Relaxed crystal structures

TaFeGe (Pnma), no spin, relaxed in r2SCAN:
{"group": "Pnma", "cell": {"a": 6.234, "b": 3.835, "c": 6.989}, "sites": [["Ta", "4c", 0.0112, 0.25, 0.2015], ["Fe", "4c", 0.1406, 0.25, 0.568], ["Ge", "4c", 0.2676, 0.25, 0.8918]]}

TaFeGe (Pnma), relaxed in PBEsol:
{"group": "Pnma", "cell": {"a": 6.194, "b": 3.805, "c": 6.997}, "sites": [["Ta", "4c", 0.0142, 0.25, 0.1966], ["Fe", "4c", 0.1439, 0.25, 0.5657], ["Ge", "4c", 0.2691, 0.25, 0.888]]}

Ta6Cu8Be15 (Fm-3m), relaxed in r2SCAN:
{"group": "Fm-3m", "cell": {"a": 10.759}, "sites": [["Ta", "24e", 0.3071, 0, 0], ["Cu", "32f", 0.1227, 0.1227, 0.1227], ["Be", "4a", 0, 0, 0], ["Be", "24d", 0, 0.25, 0.25], ["Be", "32f", 0.3271, 0.3271, 0.3271]]}

Ta6Fe16Ge7 (Fm-3m), relaxed in r2SCAN:
{"group": "Fm-3m", "cell": {"a": 11.556}, "sites": [["Ta", "24e", 0.3067, 0, 0], ["Fe", "32f", 0.1188, 0.1188, 0.1188], ["Fe", "32f", 0.3287, 0.3287, 0.3287], ["Ge", "4a", 0, 0, 0], ["Ge", "24d", 0, 0.25, 0.25]]}
